Relaxed structures: amorphous SiO2/HfO2 with an oxide layer of 75% Al and 25% Bi

Each slab has the added oxide between SiO2 below and HfO2 above. Learned potentials melted, quenched and relaxed it. DFT then relaxed only its middle, for up to 12 steps.

A slab (Al6Bi2Hf24O108Si24), relaxed in r2SCAN:
164
Lattice="10.5 0 0 0 10.5 0 0 0 29" pbc="T T F"
O 4.816 9.271 5.476
O 5.303 1.534 5.602
O 2.946 6.941 5.699
O 7.318 10.379 5.687
O 1.127 8.597 5.79
O 5.71 4.229 5.903
Si 5.718 0.02 6.049
O 1.994 0.681 6.119
O 5.503 6.865 6.184
Si 4.252 7.87 6.192
O 0.053 6.23 6.266
O 3.381 3.003 6.45
O 7.854 5.862 6.402
Si 1.434 7.113 6.385
O 9.991 10.393 6.393
Si 5.011 2.874 6.484
O 0.699 2.908 6.559
Si 1.025 9.971 6.618
Si 8.499 0.38 6.699
O 8.59 2.023 6.677
Si 6.28 5.552 6.69
Si 2.096 2.129 6.875
Si 9.253 5.872 7.234
Si 9.8 2.844 7.406
O 5.594 0.103 7.673
O 3.852 8.416 7.658
O 9.397 4.352 7.773
O 5.571 2.79 8.029
O 1.685 7.072 8.004
O 1.512 9.627 8.148
O 8.112 10.235 8.142
O 6.005 5.307 8.291
O 2.183 1.842 8.48
O 9.069 6.907 8.497
Si 2.499 8.381 8.54
O 10.091 1.973 8.743
Si 6.66 10.375 8.854
Si 5.738 3.947 9.167
Si 0.995 1.996 9.599
O 6.225 8.982 9.555
O 4.229 3.815 9.728
O 6.532 1.028 9.959
O 0.241 5.468 9.994
Si 9.461 6.469 10.023
O 2.709 8.381 10.13
O 6.806 3.659 10.348
O 1.628 3.442 10.507
O 2.971 5.853 10.54
O 8.224 5.641 10.603
Si 3.236 4.307 10.845
O 0.504 1.153 10.861
O 9.921 7.541 11.136
Si 6.096 8.609 11.122
Si 0.355 4.41 11.199
Si 3.273 7.308 11.222
O 9.197 9.894 11.23
O 9.494 3.539 11.256
Si 7.959 4.248 11.369
O 4.845 7.638 11.382
O 7.427 7.826 11.522
Si 6.585 1.005 11.588
Si 9.622 0.84 11.792
O 8.116 1.502 11.924
Si 8.854 8.484 11.931
O 6.148 9.981 11.997
O 3.732 4.017 12.303
O 5.571 1.933 12.361
O 0.824 4.935 12.614
O 2.612 7.242 12.663
O 7.567 4.382 12.899
O 10.262 1.014 13.239
Al 4.297 2.619 13.23
O 2.669 1.976 13.503
O 8.778 8.617 13.505
Al 1.673 6.113 13.575
Al 1.368 0.902 13.905
O 1.802 9.76 14.011
Al 7.615 4.794 14.618
O 0.795 7.248 14.632
Al 7.662 7.808 14.602
O 2.706 5.203 14.696
O 5.956 7.592 14.679
O 8.543 6.283 14.908
O 4.445 2.882 15.003
Si 1.746 8.585 15.072
O 5.923 4.901 15.219
Hf 2.492 3.257 15.298
Hf 4.464 6.469 15.324
O 0.969 1.894 15.374
O 3.18 8.011 15.496
Bi 9.31 1.688 15.716
O 8.54 3.723 15.685
O 8.322 8.498 16.083
Hf 9.957 7.164 16.325
O 0.812 9.044 16.357
Hf 5.213 3.747 16.883
O 3.096 3.25 17.129
O 4.181 5.74 17.145
O 6.843 2.534 17.264
O 9.179 0.268 17.433
O 9.648 5.524 17.43
O 1.293 6.857 17.574
O 6.182 10.435 17.627
O 10.035 2.612 17.663
O 6.656 5.023 17.718
O 3.211 10.467 17.773
Hf 8.392 3.932 17.866
Hf 7.88 9.269 17.865
Hf 1.703 9.018 18.244
O 9.452 8.016 18.299
Al 4.77 9.499 18.34
O 6.27 8.098 18.567
O 3.592 8.162 18.578
O 4.896 2.682 18.863
Bi 2.959 1.779 18.962
Hf 2.874 6.311 19.012
Hf 9.724 1.216 19.142
Hf 6.442 1.424 19.094
Hf 6.413 6.26 19.232
Hf 10.314 6.431 19.246
O 0.948 0.055 19.424
O 8.175 2.575 19.456
O 8.32 5.423 19.64
O 4.867 0.072 19.749
O 1.319 5.092 19.663
O 4.665 5.473 19.708
O 8.144 10.426 19.658
O 1.327 7.767 19.783
O 2.99 1.207 21.319
O 6.485 1.203 21.321
O 9.99 1.202 21.326
O 2.992 6.457 21.327
O 6.487 6.453 21.33
O 9.987 6.452 21.33
O 2.984 3.93 21.522
O 6.486 3.929 21.521
O 9.99 3.926 21.521
O 2.986 9.181 21.525
O 6.488 9.176 21.52
O 9.987 9.177 21.517
Hf 1.237 5.041 21.814
Hf 4.736 5.043 21.815
Hf 8.239 5.043 21.812
Hf 1.236 10.293 21.806
Hf 4.739 10.291 21.808
Hf 8.237 10.292 21.807
Hf 2.987 2.454 22.907
Hf 6.485 2.455 22.905
Hf 9.988 2.456 22.908
Hf 2.987 7.707 22.911
Hf 6.488 7.704 22.912
Hf 9.988 7.709 22.909
O 1.245 1.161 23.28
O 4.739 1.161 23.279
O 8.23 1.164 23.277
O 1.235 3.601 23.34
O 4.733 3.601 23.335
O 8.239 3.603 23.332
O 1.243 6.413 23.283
O 4.737 6.41 23.289
O 8.239 6.412 23.285
O 1.233 8.854 23.334
O 4.739 8.85 23.333
O 8.238 8.854 23.333

A slab (Al6Bi2Hf24O108Si24), relaxed in r2SCAN:
164
Lattice="10.5 0 0 0 10.5 0 0 0 29" pbc="T T F"
O 3.835 1.949 5.438
O 5.42 7.312 5.436
O 4.566 9.791 5.52
O 7.179 9.641 5.598
O 4.214 4.76 5.685
O 2.009 0.063 5.871
O 0.617 8.298 5.928
O 9.753 10.49 5.93
O 2.869 7.014 5.976
Si 5.799 8.831 6.003
Si 3.579 0.453 6.081
O 0.619 5.64 6.064
Si 4.319 6.324 6.18
O 7.817 1.751 6.287
Si 3.627 3.347 6.284
Si 8.202 0.136 6.41
Si 0.658 9.84 6.426
O 2.006 3.444 6.461
Si 1.352 7.005 6.524
O 9.778 3.491 6.572
Si 0.667 4.243 6.894
Si 8.435 2.931 7.272
O 5.976 8.555 7.596
O 3.978 0.544 7.659
O 4.425 3.103 7.679
O 7.401 4.099 7.795
O 4.625 6.351 7.783
O 0.725 9.852 8.035
O 8.092 10.269 8.004
O 1.272 7.04 8.158
O 9.277 6.101 8.298
Si 4.677 1.736 8.518
O 0.771 4.534 8.492
O 8.822 2.155 8.639
Si 5.634 7.336 8.609
O 6.238 1.427 8.842
Si 7.97 5.273 8.83
Si 0.284 6.001 8.934
Si 7.788 0.97 9.053
O 6.863 6.361 9.058
Si 1.156 9.685 9.595
O 2.709 9.269 9.812
O 4.887 7.817 9.926
O 3.941 2.017 9.954
O 8.397 4.757 10.321
O 0.031 8.716 10.291
O 1.018 0.569 10.431
O 7.958 0.312 10.474
O 0.26 5.949 10.539
Si 4.053 8.959 10.708
O 5.126 10.114 11.039
Si 9.373 5.565 11.35
Si 3.526 2.55 11.429
O 1.89 2.741 11.478
Si 0.754 1.597 11.626
O 9.634 1.83 11.661
O 8.833 7.1 11.693
Si 9.863 8.372 11.733
Si 8.529 0.641 11.93
O 4.24 3.929 11.865
O 3.553 8.397 12.14
O 9.146 9.697 12.399
Al 5.476 0.465 12.502
O 4.032 1.491 12.58
O 9.69 4.656 12.616
O 5.366 6.058 12.73
O 0.56 7.945 12.723
O 7.17 1.103 12.758
O 6.678 3.679 12.973
Si 5.295 4.469 13.001
Al 3.938 6.988 13.028
O 0.97 1.065 13.18
O 2.455 6.139 13.393
Si 1.232 7.042 13.861
Al 7.574 2.608 14.037
O 5.217 10.166 14.086
O 9.08 1.639 14.256
Al 9.947 4.516 14.304
Si 0.142 1.56 14.525
Bi 3.068 10.446 14.487
O 4.671 4.334 14.58
O 0.124 6.096 14.673
O 4.32 7.512 14.719
O 0.603 3.176 14.845
Bi 6.332 8.35 14.866
O 8.459 4.124 15.123
O 1.532 8.047 15.107
O 3.267 2.176 15.485
O 6.553 2.471 15.463
O 0.824 0.63 15.649
Al 4.888 2.888 15.87
Hf 4.299 5.879 16.007
Al 1.919 3.163 16.105
O 8.698 7.749 16.252
O 6.07 6.749 16.448
Hf 0.064 7.397 16.387
O 2.506 4.763 16.545
O 3.326 10.017 16.603
O 6.189 9.237 16.803
Hf 7.598 3.705 16.877
O 5.366 4.317 17.027
O 5.085 1.799 17.384
O 8.934 2.408 17.421
O 0.201 5.734 17.515
O 0.63 8.99 17.549
Hf 1.694 0.311 17.563
O 1.276 2.342 17.558
Hf 7.396 7.745 17.87
Hf 4.991 10.388 17.903
O 7.75 5.456 17.963
O 3.792 6.456 17.97
O 8.258 9.577 18.413
Hf 2.076 5.487 18.571
O 3.221 0.699 18.881
Hf 10.143 2.409 19
Hf 5.352 5.429 18.952
O 3.543 4.16 19.209
Hf 9.533 5.471 19.247
Hf 9.907 9.078 19.174
O 0.449 0.44 19.343
Hf 4.468 2.354 19.286
O 8.886 7.348 19.296
O 6.154 7.21 19.445
O 5.83 0.528 19.539
O 0.829 4.068 19.511
O 6.073 3.666 19.57
O 8.808 3.71 19.629
O 1.085 7.028 19.558
O 4.908 2.098 21.216
O 10.163 2.082 21.217
O 4.912 5.588 21.216
O 10.167 5.585 21.218
O 4.91 9.085 21.209
O 10.16 9.091 21.212
O 2.187 2.092 21.415
O 7.437 2.091 21.41
O 2.19 5.589 21.412
O 7.442 5.586 21.405
O 2.187 9.091 21.404
O 7.434 9.087 21.415
Hf 1.072 0.339 21.698
Hf 6.324 0.34 21.697
Hf 1.074 3.84 21.703
Hf 6.321 3.84 21.701
Hf 1.074 7.34 21.695
Hf 6.323 7.335 21.697
Hf 3.658 2.091 22.802
Hf 8.908 2.087 22.799
Hf 3.659 5.59 22.801
Hf 8.907 5.586 22.799
Hf 3.658 9.089 22.792
Hf 8.91 9.087 22.797
O 2.511 0.338 23.223
O 4.95 0.341 23.164
O 7.761 0.34 23.225
O 10.201 0.335 23.171
O 2.51 3.843 23.232
O 4.952 3.843 23.175
O 7.76 3.84 23.227
O 10.201 3.835 23.173
O 2.511 7.343 23.222
O 4.952 7.34 23.168
O 7.761 7.333 23.225
O 10.201 7.342 23.165

A slab (Al6Bi2Hf24O108Si24), relaxed in r2SCAN:
164
Lattice="10.5 0 0 0 10.5 0 0 0 29" pbc="T T F"
O 3.696 0.195 5.377
O 1.957 2.213 5.414
O 0.95 10.071 5.463
O 6.264 9.827 5.577
Si 2.177 0.62 5.837
O 6.562 4.452 5.845
O 9.173 5.46 5.84
O 7.103 7.134 5.75
O 8.821 9.131 5.76
O 1.336 4.87 5.931
O 0.394 7.495 6.092
Si 5.102 0.3 6.233
O 3.919 3.954 6.189
Si 7.304 8.705 6.205
Si 10.387 9.056 6.248
Si 2.313 3.588 6.281
Si 7.601 5.665 6.287
O 5.554 1.892 6.353
Si 0.138 5.901 6.441
Si 5.445 3.518 6.647
O 2.238 0.575 7.445
O 4.855 10.169 7.717
O 2.057 3.175 7.828
O 6.982 8.707 7.818
O 10.259 9.547 7.79
O 7.612 5.646 7.909
O 0.058 5.784 8.056
O 5.776 3.847 8.237
Si 1.889 1.726 8.513
O 4.657 7.613 8.623
Si 5.565 8.991 8.583
O 0.335 1.472 8.909
Si 6.919 4.729 9.041
Si 10.296 10.442 9.119
Si 0.367 6.027 9.618
O 3.486 5.525 9.752
O 1.342 7.34 9.815
O 2.838 1.318 9.864
Si 4.727 6.521 9.866
O 7.815 3.831 9.955
O 6.141 5.773 9.96
O 5.488 9.721 10.007
O 8.945 10.437 9.992
O 0.933 9.85 10.107
O 1.097 4.695 10.168
Al 4.054 0.065 10.458
O 9.535 6.291 10.516
Si 2.533 4.898 10.935
Si 1.472 8.571 10.877
O 3.094 9.125 11.181
O 8.908 2.204 11.301
O 4.723 7.162 11.331
O 3.188 3.552 11.421
Si 8.749 0.617 11.466
Si 7.817 3.368 11.514
Al 2.837 1.968 11.779
O 4.353 1.04 11.904
O 7.322 0.124 12.03
Si 8.973 6.249 12.04
O 6.519 2.756 12.197
O 2.27 5.824 12.19
O 7.96 7.424 12.342
O 0.85 8.234 12.285
Si 4.173 8.297 12.279
O 8.336 4.708 12.35
O 9.846 0.322 12.618
Al 5.986 1.153 12.714
O 5.336 9.226 12.821
O 1.609 1.557 12.893
O 10.127 6.041 13.228
Al 1.385 6.856 13.227
Si 0.113 1.5 13.5
O 3.319 7.777 13.505
O 9.951 2.962 13.62
Bi 7.215 8.939 13.725
Al 9.411 4.528 14.128
O 6.289 0.62 14.363
O 1.695 6.791 14.95
O 6.014 7.007 14.946
O 10.452 0.922 15.024
O 7.879 4.81 15.142
Hf 3.799 6.899 15.331
O 10.367 4.838 15.606
Si 7.235 6.23 15.714
O 5.374 2.799 15.767
Al 6.321 1.373 15.93
O 3.842 5.081 15.934
O 8.54 7.187 16.003
Si 9.368 0.907 16.231
O 8.085 1.985 16.177
Hf 0.259 6.742 16.375
O 8.757 9.943 16.479
O 3.827 8.009 16.895
O 0.993 8.535 16.932
Bi 1.071 3.595 16.96
O 6.61 5.533 17.107
Hf 4.642 3.827 17.234
O 5.829 0.347 17.34
Hf 7.939 3.915 17.377
O 10.203 1.528 17.485
O 1.663 5.718 17.509
O 3.123 2.659 17.797
O 6.543 8.099 17.957
O 6.414 2.942 18.086
O 9.828 4.099 18.13
Hf 8.513 8.712 18.117
O 9.816 7.009 18.204
Hf 4.801 9.182 18.18
Si 1.312 9.043 18.415
O 2.584 10.077 18.42
O 4.537 5.284 18.869
O 10.411 9.685 18.974
O 7.987 10.406 19.142
O 7.803 4.999 19.236
Hf 6.388 1.298 19.325
Hf 2.687 6.12 19.344
Hf 6.304 6.458 19.254
Hf 9.78 1.099 19.425
Hf 3.064 1.364 19.38
O 1.642 7.876 19.543
Hf 9.721 5.633 19.585
O 4.757 0.029 19.653
O 4.646 7.723 19.75
O 1.141 2.003 19.805
O 8.22 2.325 19.851
O 4.679 2.488 19.912
O 8.089 7.554 19.889
O 1.158 5.085 19.955
O 2.9 1.231 21.485
O 6.405 1.231 21.485
O 9.903 1.231 21.486
O 2.908 6.482 21.485
O 6.409 6.481 21.482
O 9.905 6.48 21.484
O 2.908 3.759 21.685
O 6.41 3.76 21.682
O 9.908 3.759 21.683
O 2.908 9.01 21.679
O 6.406 9.009 21.677
O 9.908 9.009 21.679
Hf 1.157 2.647 21.971
Hf 4.66 2.649 21.97
Hf 8.158 2.646 21.971
Hf 1.158 7.898 21.966
Hf 4.657 7.897 21.965
Hf 8.157 7.897 21.964
Hf 2.909 5.233 23.072
Hf 6.41 5.236 23.069
Hf 9.908 5.233 23.071
Hf 2.906 10.484 23.07
Hf 6.406 10.482 23.069
Hf 9.905 10.483 23.069
O 1.155 1.278 23.444
O 4.654 1.28 23.441
O 8.155 1.28 23.446
O 1.158 6.528 23.44
O 4.66 6.529 23.439
O 8.157 6.532 23.442
O 1.157 4.087 23.499
O 4.661 4.089 23.496
O 8.158 4.09 23.496
O 1.156 9.338 23.492
O 4.657 9.337 23.492
O 8.155 9.338 23.489

A slab (Al6Bi2Hf24O108Si24), relaxed in r2SCAN:
164
Lattice="10.5 0 0 0 10.5 0 0 0 29" pbc="T T F"
O 8.274 3.358 5.47
O 6.327 1.685 5.551
O 5.627 4.313 5.785
O 10.084 5.055 5.879
O 4.597 10.316 5.911
O 1.891 0.118 6.01
Si 6.782 3.162 6.041
O 0.167 2.249 6.184
Si 9.652 3.538 6.325
O 1.067 7.062 6.332
O 9.786 10.264 6.31
O 9.02 7.674 6.351
O 7.184 9.766 6.413
Si 5.993 0.391 6.479
O 3.303 5.57 6.626
O 3.271 8.268 6.551
Si 3.222 9.884 6.631
Si 0.534 0.724 6.713
Si 10.114 6.482 6.689
Si 8.67 9.215 6.841
Si 2.508 6.942 7.043
Si 4.653 4.762 7.051
O 6.888 3.154 7.669
O 4.352 3.371 7.887
O 9.363 3.619 7.909
O 5.704 0.952 8.003
O 5.41 5.811 8.017
O 3.261 10.345 8.183
O 0.81 0.624 8.343
O 9.987 6.098 8.281
Si 5.638 2.513 8.476
O 8.748 9.251 8.463
O 2.224 7.022 8.636
Si 9.175 4.836 8.947
O 6.569 7.898 8.961
Si 2.168 0.381 9.233
O 7.698 5.417 9.211
Si 6.348 6.304 9.216
Si 7.657 8.945 9.636
Si 2.121 7.747 10.044
O 1.857 9.384 10.023
O 5.903 2.379 10.053
O 7.07 10.368 10.111
O 2.43 1.575 10.252
O 9.835 4.669 10.43
O 1.819 4.191 10.733
O 5.633 6.184 10.68
O 0.925 6.859 10.695
O 3.419 7.507 10.943
O 8.328 8.147 10.882
Si 6.604 1.181 10.976
Si 0.691 5.307 11.109
Si 1.883 2.678 11.376
Si 4.752 7.041 11.743
O 7.807 1.805 11.802
O 5.359 0.618 11.873
O 0.485 2.183 12.003
O 5.407 8.486 12.142
O 3.06 2.716 12.478
Si 8.384 7.942 12.496
O 0.542 5.38 12.73
Bi 1.577 9.581 12.748
O 9.948 7.713 12.923
Si 5.065 9.893 12.855
Bi 9.148 3.057 12.957
O 7.458 6.747 13.027
O 4.433 6.208 13.077
O 8.126 9.361 13.222
O 1.933 7.656 13.397
O 3.551 10.001 13.504
Si 0.591 6.783 13.63
Si 3.315 2.823 14.062
O 9.303 1.434 14.319
O 5.817 10.066 14.274
Al 9.126 10.184 14.348
O 0.439 10.159 14.425
O 4.78 2.306 14.514
O 3.241 4.372 14.554
Si 4.329 5.603 14.601
Al 7.296 6.005 14.613
O 0.417 3.295 14.736
O 2.431 1.634 14.797
O 5.837 4.925 14.866
O 8.669 5.027 14.888
Al 0.638 1.512 14.961
O 0.389 6.517 15.184
Al 6.645 9.132 15.481
Hf 4.152 0.274 15.607
O 7.459 2.796 15.728
O 7.261 7.484 15.689
Al 5.795 3.112 15.813
O 4.05 6.633 15.771
O 8.08 10.136 15.807
Hf 10.305 4.699 15.933
O 5.211 9.105 16.549
O 0.112 1.212 16.601
Hf 8.564 1.534 16.64
O 5.356 1.385 16.685
O 3.009 0.308 17.197
O 1.272 5.324 17.303
O 5.261 3.736 17.403
O 9.706 3.31 17.479
O 2.287 8.208 17.515
O 9.623 8.578 17.51
Hf 4.212 7.514 17.647
O 9.133 5.981 17.709
Hf 7.86 7.482 17.728
O 2.229 2.86 17.83
Hf 0.62 7.226 17.97
Al 0.635 2.076 18.122
Hf 4.028 1.978 18.166
O 6.126 6.555 18.18
O 8.392 0.86 18.459
O 3.732 5.829 18.721
O 0.699 0.555 19.043
Hf 2.187 4.599 19.058
Hf 5.612 4.777 19.068
Hf 2.49 9.842 19.093
Hf 9.434 4.539 19.168
Hf 9.478 9.871 19.166
O 7.505 4.012 19.406
O 7.877 8.466 19.443
O 3.973 8.48 19.451
O 3.809 0.755 19.594
O 0.483 3.236 19.596
O 4.054 3.473 19.63
O 0.553 5.882 19.553
O 0.66 8.549 19.586
O 2.306 4.519 21.241
O 5.808 4.523 21.242
O 9.299 4.523 21.243
O 2.306 9.767 21.236
O 5.807 9.771 21.238
O 9.298 9.772 21.238
O 2.31 1.992 21.432
O 5.811 1.994 21.438
O 9.309 1.996 21.436
O 2.309 7.241 21.434
O 5.809 7.244 21.438
O 9.308 7.244 21.436
Hf 0.56 3.107 21.724
Hf 4.06 3.108 21.723
Hf 7.559 3.112 21.727
Hf 0.559 8.356 21.72
Hf 4.061 8.357 21.721
Hf 7.558 8.361 21.724
Hf 2.309 0.52 22.819
Hf 5.81 0.521 22.823
Hf 9.308 0.522 22.822
Hf 2.309 5.771 22.824
Hf 5.81 5.772 22.828
Hf 9.307 5.773 22.827
O 0.561 1.667 23.248
O 4.059 1.667 23.249
O 7.56 1.669 23.25
O 0.558 4.477 23.195
O 4.059 4.476 23.197
O 7.557 4.479 23.205
O 0.56 6.919 23.249
O 0.557 9.726 23.189
O 4.058 9.726 23.192
O 7.557 9.728 23.199
O 4.058 6.919 23.251
O 7.56 6.92 23.252

A slab (Al6Bi2Hf24O108Si24), relaxed in r2SCAN:
164
Lattice="10.5 0 0 0 10.5 0 0 0 29" pbc="T T F"
O 10.432 10.447 5.16
O 2.629 0.649 5.261
O 0.204 5.222 5.258
O 7.85 9.579 5.283
O 0.784 2.546 5.439
O 2.8 4.302 5.378
O 8.093 5.905 5.449
O 5.471 4.987 5.49
O 6.049 7.687 5.643
O 9.876 7.841 5.612
Si 1.084 0.961 5.742
O 5.212 10.276 5.657
Si 1.238 4.073 5.839
Si 9.383 9.387 5.853
O 4.524 2.376 5.973
Si 6.55 6.152 5.956
Si 9.622 6.257 5.959
Si 6.425 9.243 6.041
Si 4.026 0.804 6.13
Si 4.257 4.004 6.073
O 1.032 0.646 7.329
O 1.184 4.244 7.451
O 9.28 9.691 7.458
O 4.113 4.438 7.63
O 6.723 6.075 7.551
O 9.85 6.064 7.577
O 6.734 9.429 7.643
O 3.598 0.367 7.663
Si 8.024 10.09 8.407
Si 2.177 0.593 8.452
O 7.815 1.216 8.497
Si 0.467 5.274 8.471
O 5.628 2.714 8.777
Si 4.829 4.087 9.052
O 2.101 2.015 9.199
Si 6.759 6.394 9.157
O 1.507 6.035 9.385
Si 6.648 1.753 9.519
O 10.175 4.26 9.508
O 5.907 7.701 9.644
O 2.043 9.913 9.559
O 5.875 5.133 9.696
O 8.227 6.573 9.816
O 8.128 9.575 9.922
O 5.715 0.523 9.981
O 3.689 3.875 10.184
O 3.438 7.311 10.228
Si 2.678 2.67 10.557
Si 2.033 6.768 10.729
O 7.222 2.491 10.833
O 0.78 7.941 10.767
O 10.36 10.411 10.839
Si 4.842 7.805 10.853
Si 1.232 9.578 10.918
Al 9.435 7.04 10.959
Si 10.426 4.048 11.095
Si 4.778 0.383 11.289
O 3.516 1.454 11.273
O 1.413 3.369 11.332
O 4.462 9.297 11.332
Si 8.893 9.918 11.301
O 10.067 5.566 11.691
O 9.43 3.067 11.92
O 8.97 8.425 11.989
O 5.372 6.882 12.085
Si 8.036 2.226 12.209
O 2.156 6.155 12.176
O 8.354 0.595 12.264
O 1.908 9.831 12.335
O 5.644 0.667 12.584
O 7.435 2.79 13.587
Si 5.339 6.424 13.65
O 5.732 4.903 13.999
Bi 9.124 4.83 14.141
O 0.99 8.048 14.078
Al 5.41 0.363 14.225
O 0.813 4.692 14.156
Hf 1.981 6.33 14.202
O 3.9 6.762 14.271
O 1.999 1.608 14.41
O 6.49 7.364 14.377
Hf 1.829 10.031 14.351
Bi 9.364 8.348 14.525
O 3.893 10.056 14.75
O 9.808 2.924 14.779
O 5.054 1.957 14.869
O 10.27 10.346 14.915
Al 1.109 3.133 15.032
O 6.585 9.897 15.066
Hf 6.335 3.521 15.342
Al 3.426 2.145 15.393
O 2.785 3.784 15.432
O 9.789 6.488 15.567
Si 6.543 8.392 15.636
Hf 9.458 1.363 15.965
O 7.707 4.863 16.084
O 7.514 1.944 16.33
O 1.991 9.203 16.272
O 2.248 6.314 16.362
O 7.921 8.153 16.432
O 0.685 2.153 16.636
O 5.32 8.093 16.671
O 3.253 1.212 16.879
O 4.907 3.855 16.867
Al 3.191 4.829 16.896
Hf 3.921 9.778 16.859
Hf 8.563 6.246 17.331
Hf 1.617 7.677 17.712
O 5.507 0.022 17.838
O 9.22 0.603 17.802
O 1.999 4.025 17.9
O 10.131 8.143 18.026
Hf 7.109 1.047 18.167
O 9.755 5.057 18.173
Hf 1.887 1.856 18.283
O 4.23 5.7 18.32
O 3.427 8.441 18.326
Hf 5.196 7.347 18.642
O 7.063 6.559 18.823
O 6.627 2.733 18.994
Hf 4.978 3.787 19.003
Al 0.701 4.624 19.018
O 1.31 10.321 18.968
O 1.506 6.319 19.203
Hf 9.835 9.76 19.176
O 3.523 2.578 19.345
O 7.756 10.063 19.496
O 0.734 2.809 19.615
O 5.437 8.058 20.6
O 5.407 4.879 20.773
O 10.45 0.628 20.895
O 0.224 4.842 20.868
O 0.12 8.278 20.866
O 5.531 1.171 21.04
O 2.796 4.675 21.042
O 2.719 8.137 20.983
O 2.736 1.019 21.128
Hf 1.896 2.882 21.27
O 7.991 4.375 21.332
Hf 1.689 6.337 21.289
Hf 6.722 9.831 21.276
Hf 1.607 9.833 21.353
Hf 6.932 6.202 21.459
O 7.967 8.227 21.503
O 8.042 0.743 21.928
Hf 6.843 2.68 22.418
Hf 4.206 8.11 22.397
Hf 9.57 4.561 22.516
Hf 4.258 0.923 22.65
Hf 9.803 1.223 22.649
Hf 4.325 4.811 22.551
Hf 9.628 7.902 22.554
O 3.482 2.887 22.72
O 0.566 2.886 22.796
O 5.554 6.639 22.834
O 5.501 9.646 22.846
O 0.376 6.313 22.858
O 3.062 6.427 22.887
O 8.436 6.253 22.977
O 2.951 9.77 22.959
O 10.474 9.798 23.002
O 6.014 4.166 23.338
O 8.653 2.833 23.358
O 5.783 1.614 23.658

A slab (Al6Bi2Hf24O108Si24), relaxed in r2SCAN:
164
Lattice="10.5 0 0 0 10.5 0 0 0 29" pbc="T T F"
O 8.019 7.15 5.288
O 6.321 9.27 5.394
O 5.318 6.712 5.54
O 8.17 0.663 5.744
O 4.869 4.063 5.681
O 5.598 1.404 5.915
O 0.346 6.641 5.936
Si 6.573 7.713 5.866
O 3.066 2.214 6.093
Si 6.651 0.181 6.18
O 2.818 5.676 6.187
O 0.367 1.914 6.332
Si 4.449 5.534 6.281
Si 9.285 6.987 6.327
Si 4.62 2.615 6.413
O 8.524 3.012 6.513
Si 9.27 1.555 6.609
O 1.88 10.378 6.659
Si 1.857 1.486 6.891
Si 1.638 6.504 6.937
O 9.398 8.479 6.979
O 8.886 5.684 7.209
O 2.342 7.92 7.257
O 6.735 7.722 7.486
Si 8.494 4.187 7.625
O 6.513 10.289 7.779
O 9.37 0.597 7.932
O 4.791 5.529 7.876
Si 1.972 9.331 7.892
O 4.869 2.918 8.015
Si 9.541 9.507 8.235
O 7.057 4.287 8.326
O 1.124 5.967 8.404
O 2.27 1.735 8.478
Si 6.81 8.898 8.596
O 9.59 3.572 8.653
Si 5.484 4.293 8.67
O 0.569 9.319 8.728
O 3.149 9.835 8.884
O 8.335 9.082 9.214
Si 3.109 0.843 9.529
O 4.673 1.157 9.728
O 5.986 8.487 9.946
Si 1.415 5.517 9.98
Si 9.818 3.611 10.253
O 0.883 4.008 10.27
O 5.52 4.356 10.26
O 2.957 5.399 10.512
Bi 8.729 6.786 10.639
O 2.384 1.183 10.93
O 8.958 4.78 10.904
O 0.606 6.565 10.935
O 6.931 1.248 11.003
O 9.32 2.3 11.054
Si 5.355 1.046 11.183
Si 5.626 8.647 11.579
Si 6.144 4.635 11.752
O 4.988 10.103 11.77
O 6.944 6.051 11.913
Si 7.959 2.098 11.95
Si 3.236 4.922 12.071
O 4.429 7.683 12.111
Si 2.917 1.975 12.244
O 4.553 2.039 12.183
O 7.088 3.449 12.269
O 2.477 3.527 12.385
O 9.357 7.486 12.487
O 6.908 8.554 12.533
O 4.761 4.817 12.569
Al 0.604 7.186 12.739
O 1.832 8.458 12.664
O 2.593 6.1 12.985
Si 3.143 7.682 13.11
O 8.273 1.346 13.301
O 2.348 1.103 13.441
Bi 7.653 7.109 13.86
O 0.442 6.634 14.377
O 3.537 7.901 14.694
Al 7.833 1.576 14.947
Si 2.205 0.907 15.017
O 6.081 5.298 15.078
O 8.298 3.284 15.324
O 1.3 10.137 15.401
O 6.207 2.131 15.454
O 3.654 0.374 15.665
O 1.923 2.328 15.686
Al 1.273 6.054 15.735
O 6.335 8.033 15.705
O 7.962 0.023 15.76
O 2.995 5.456 15.95
Hf 4.81 6.616 15.89
Al 4.896 1.431 16.327
O 0.602 4.525 16.299
Al 9.55 3.768 16.431
Hf 6.591 3.98 16.482
Hf 2.552 9.014 16.468
O 4.449 3.027 16.988
Hf 2.509 3.694 16.968
O 1.355 7.369 17.024
Hf 7.162 9.351 17.028
O 8.483 5.091 17.082
O 9.517 2.251 17.327
O 4.132 7.892 17.401
O 5.603 0.271 17.456
O 5.507 5.659 17.604
O 8.232 7.824 18.038
O 2.219 9.873 18.159
O 1.887 2.387 18.507
O 7.276 3.47 18.552
O 1.805 4.973 18.65
O 8.396 10.353 18.559
Hf 8.633 1.887 18.97
Hf 5.072 7.015 19.046
Hf 1.339 7.114 19.039
Hf 8.322 5.214 19.06
Al 1.68 0.668 19.202
O 5.954 8.827 19.196
Hf 5.154 0.147 19.427
O 0.237 8.74 19.49
O 9.661 3.702 19.555
Hf 8.83 8.757 19.622
Hf 1.059 3.608 19.836
O 10.129 6.271 19.819
O 3.33 0.904 19.942
O 6.699 1.194 19.941
O 0.052 1.256 19.886
O 6.833 6.305 19.921
O 3.224 6.879 19.87
O 1.525 4.969 21.536
O 5.02 4.971 21.538
O 8.53 4.973 21.538
O 1.52 10.22 21.53
O 5.03 10.221 21.532
O 8.524 10.223 21.531
O 1.529 2.248 21.719
O 5.023 2.249 21.724
O 8.526 2.248 21.724
O 1.526 7.494 21.729
O 5.025 7.497 21.726
O 8.523 7.497 21.727
Hf 3.275 1.131 22.01
Hf 6.774 1.131 22.012
Hf 10.276 1.129 22.011
Hf 3.275 6.378 22.021
Hf 6.774 6.381 22.018
Hf 10.274 6.378 22.021
Hf 1.527 3.713 23.117
Hf 5.024 3.714 23.119
Hf 8.528 3.714 23.117
Hf 1.525 8.964 23.115
Hf 5.026 8.965 23.115
Hf 8.525 8.968 23.116
O 3.274 2.561 23.544
O 6.774 2.567 23.54
O 10.278 2.564 23.537
O 3.27 5.004 23.494
O 6.775 5.007 23.489
O 10.279 5.006 23.495
O 3.277 7.814 23.547
O 6.773 7.817 23.544
O 10.273 7.817 23.544
O 3.272 10.255 23.478
O 6.777 10.26 23.487
O 10.274 10.258 23.486
